Relaxed surfaces of SbSnNi6 (Pmmn)

Miller indices refer to the conventional cell with roughly a = 5.2 Å, b = 4.2 Å, c = 9.1 Å. A slab's termination, or an adsorbate's site, needn't be the most stable one. Unless it was free, the lattice is the bulk crystal's, which may come from another functional.

A (001) slab (12 Ni, 2 Sb and 2 Sn atoms), relaxed in r2SCAN:
16
Lattice="4.2274 0 0 0 5.2359 0 0 0 21.7951" pbc="T T F"
Sb 1.057 1.309 7.064
Ni 1.057 3.927 7.365
Ni 3.171 2.666 7.893
Ni 3.171 5.187 7.893
Ni 1.057 2.63 9.363
Ni 1.057 5.224 9.363
Ni 3.171 3.927 10.064
Sn 3.171 1.309 10.151
Sn 1.057 3.927 11.644
Ni 1.057 1.309 11.732
Ni 3.171 0.012 12.432
Ni 3.171 2.606 12.432
Ni 1.057 0.048 13.902
Ni 1.057 2.569 13.902
Ni 3.171 1.309 14.431
Sb 3.171 3.927 14.731

A (001) slab with H added as an adsorbate (1 H, 24 Ni, 4 Sb and 4 Sn atoms), relaxed in r2SCAN with the first 16 atoms held:
33
Lattice="4.2274 5.2359 0 -4.2274 5.2359 0 0 0 21.7951" pbc="T T F"
Sb 1.057 1.309 5.814
Sb 1.057 6.545 5.814
Ni -3.171 3.927 6.115
Ni 1.057 3.927 6.115
Ni -1.057 2.666 6.643
Ni -1.057 5.187 6.643
Ni 3.171 5.187 6.643
Ni -1.057 7.902 6.643
Ni 1.057 2.63 8.113
Ni -3.171 5.224 8.113
Ni 1.057 5.224 8.113
Ni 1.057 7.866 8.113
Ni -1.057 3.927 8.814
Ni 3.171 3.927 8.814
Sn -1.057 1.309 8.901
Sn -1.057 6.545 8.901
Sn -3.172 3.929 10.395
Sn 1.056 3.925 10.395
Ni -3.168 6.545 10.484
Ni 1.056 6.545 10.476
Ni -1.057 2.599 11.187
Ni -1.062 5.25 11.186
Ni 3.17 5.255 11.187
Ni -1.062 7.84 11.186
Ni 1.068 5.28 12.642
Ni 1.068 7.81 12.642
Ni 1.069 2.594 12.697
Ni -3.158 5.26 12.697
Ni -1.015 6.545 13.192
Ni 3.168 6.545 13.23
Sb -1.056 3.94 13.489
Sb -1.056 9.15 13.489
H 0.56 1.309 13.631

A (001) slab with H added as an adsorbate (1 H, 24 Ni, 4 Sb and 4 Sn atoms), relaxed in r2SCAN with the first 16 atoms held:
33
Lattice="4.2274 5.2359 0 -4.2274 5.2359 0 0 0 21.7951" pbc="T T F"
Sb 1.057 1.309 5.814
Sb 1.057 6.545 5.814
Ni -3.171 3.927 6.115
Ni 1.057 3.927 6.115
Ni -1.057 2.666 6.643
Ni -1.057 5.187 6.643
Ni 3.171 5.187 6.643
Ni -1.057 7.902 6.643
Ni 1.057 2.63 8.113
Ni -3.171 5.224 8.113
Ni 1.057 5.224 8.113
Ni 1.057 7.866 8.113
Ni -1.057 3.927 8.814
Ni 3.171 3.927 8.814
Sn -1.057 1.309 8.901
Sn -1.057 6.545 8.901
Sn -3.171 3.926 10.39
Sn 1.057 3.928 10.391
Ni 1.057 1.309 10.481
Ni 1.057 6.544 10.473
Ni -1.058 2.602 11.19
Ni -1.055 5.254 11.191
Ni 3.169 5.254 11.191
Ni -1.055 7.838 11.19
Ni 1.057 5.294 12.648
Ni 1.057 7.8 12.647
Ni 1.057 2.617 12.685
Ni -3.171 5.236 12.687
Ni -1.034 1.311 13.218
Ni -1.079 6.546 13.218
Sb -1.056 3.927 13.493
Sb 3.17 3.927 13.493
H 1.057 1.308 13.638

A (001) slab with H added as an adsorbate (1 H, 24 Ni, 4 Sb and 4 Sn atoms), relaxed in r2SCAN with the first 16 atoms held:
33
Lattice="4.2274 5.2359 0 -4.2274 5.2359 0 0 0 21.7951" pbc="T T F"
Sb 1.057 1.309 5.814
Sb 1.057 6.545 5.814
Ni -3.171 3.927 6.115
Ni 1.057 3.927 6.115
Ni -1.057 2.666 6.643
Ni -1.057 5.187 6.643
Ni 3.171 5.187 6.643
Ni -1.057 7.902 6.643
Ni 1.057 2.63 8.113
Ni -3.171 5.224 8.113
Ni 1.057 5.224 8.113
Ni 1.057 7.866 8.113
Ni -1.057 3.927 8.814
Ni 3.171 3.927 8.814
Sn -1.057 1.309 8.901
Sn -1.057 6.545 8.901
Sn -3.171 3.927 10.399
Sn 1.057 3.927 10.399
Ni -3.168 6.545 10.483
Ni 1.054 6.545 10.483
Ni -1.057 2.602 11.176
Ni -1.057 5.269 11.192
Ni 3.171 5.252 11.176
Ni -1.057 7.821 11.191
Ni 1.053 2.566 12.655
Ni -3.174 5.288 12.655
Ni 1.06 5.288 12.655
Ni 1.06 7.801 12.655
Ni -1.057 1.31 13.182
Ni -1.057 6.545 13.292
Sb -1.057 3.93 13.461
Sb -1.057 9.16 13.46
H -1.057 6.548 14.757

A (001) slab with Cl added as an adsorbate (1 Cl, 24 Ni, 4 Sb and 4 Sn atoms), relaxed in r2SCAN with the first 16 atoms held:
33
Lattice="4.2274 5.2359 0 -4.2274 5.2359 0 0 0 21.7951" pbc="T T F"
Sb 1.057 1.309 5.814
Sb 1.057 6.545 5.814
Ni -3.171 3.927 6.115
Ni 1.057 3.927 6.115
Ni -1.057 2.666 6.643
Ni -1.057 5.187 6.643
Ni 3.171 5.187 6.643
Ni -1.057 7.902 6.643
Ni 1.057 2.63 8.113
Ni -3.171 5.224 8.113
Ni 1.057 5.224 8.113
Ni 1.057 7.866 8.113
Ni -1.057 3.927 8.814
Ni 3.171 3.927 8.814
Sn -1.057 1.309 8.901
Sn -1.057 6.545 8.901
Sn -3.173 3.931 10.409
Sn 1.055 3.922 10.409
Ni 1.056 1.309 10.465
Ni 1.06 6.545 10.475
Ni -1.067 2.571 11.21
Ni -1.054 5.263 11.169
Ni 3.161 5.283 11.21
Ni -1.054 7.827 11.169
Ni 1.069 2.57 12.65
Ni -3.159 5.284 12.65
Ni 1.075 5.302 12.671
Ni 1.075 7.787 12.671
Ni -1.033 6.545 13.211
Ni -1.03 1.309 13.357
Sb -1.057 3.954 13.421
Sb -1.057 9.136 13.421
Cl 0.752 1.309 14.768

A (001) slab with Cl added as an adsorbate (1 Cl, 24 Ni, 4 Sb and 4 Sn atoms), relaxed in r2SCAN with the first 16 atoms held:
33
Lattice="4.2274 5.2359 0 -4.2274 5.2359 0 0 0 21.7951" pbc="T T F"
Sb 1.057 1.309 5.814
Sb 1.057 6.545 5.814
Ni -3.171 3.927 6.115
Ni 1.057 3.927 6.115
Ni -1.057 2.666 6.643
Ni -1.057 5.187 6.643
Ni 3.171 5.187 6.643
Ni -1.057 7.902 6.643
Ni 1.057 2.63 8.113
Ni -3.171 5.224 8.113
Ni 1.057 5.224 8.113
Ni 1.057 7.866 8.113
Ni -1.057 3.927 8.814
Ni 3.171 3.927 8.814
Sn -1.057 1.309 8.901
Sn -1.057 6.545 8.901
Sn -3.171 3.929 10.406
Sn 1.057 3.925 10.406
Ni 1.057 1.309 10.452
Ni 1.057 6.545 10.472
Ni -1.071 2.573 11.2
Ni -1.043 5.28 11.2
Ni 3.157 5.28 11.2
Ni -1.043 7.809 11.2
Ni 1.057 2.594 12.615
Ni -3.171 5.261 12.616
Ni 1.057 5.315 12.681
Ni 1.057 7.775 12.681
Ni -1.011 1.309 13.325
Ni -1.102 6.545 13.325
Sb -1.057 3.927 13.423
Sb 3.171 3.927 13.423
Cl 1.057 1.31 14.688

A (001) slab with Cl added as an adsorbate (1 Cl, 24 Ni, 4 Sb and 4 Sn atoms), relaxed in r2SCAN with the first 16 atoms held:
33
Lattice="4.2274 5.2359 0 -4.2274 5.2359 0 0 0 21.7951" pbc="T T F"
Sb 1.057 1.309 5.814
Sb 1.057 6.545 5.814
Ni -3.171 3.927 6.115
Ni 1.057 3.927 6.115
Ni -1.057 2.666 6.643
Ni -1.057 5.187 6.643
Ni 3.171 5.187 6.643
Ni -1.057 7.902 6.643
Ni 1.057 2.63 8.113
Ni -3.171 5.224 8.113
Ni 1.057 5.224 8.113
Ni 1.057 7.866 8.113
Ni -1.057 3.927 8.814
Ni 3.171 3.927 8.814
Sn -1.057 1.309 8.901
Sn -1.057 6.545 8.901
Sn -3.17 3.926 10.398
Sn 1.057 3.927 10.399
Ni -3.167 6.545 10.476
Ni 1.053 6.545 10.476
Ni -1.057 2.593 11.16
Ni -1.057 5.283 11.221
Ni 3.171 5.258 11.161
Ni -1.057 7.806 11.222
Ni 1.064 2.564 12.647
Ni -3.163 5.288 12.647
Ni 1.049 5.288 12.647
Ni 1.049 7.8 12.647
Ni 3.17 6.543 13.173
Sb -1.057 3.881 13.434
Sb 3.17 3.97 13.436
Ni -1.057 6.545 13.379
Cl -1.059 6.526 15.528
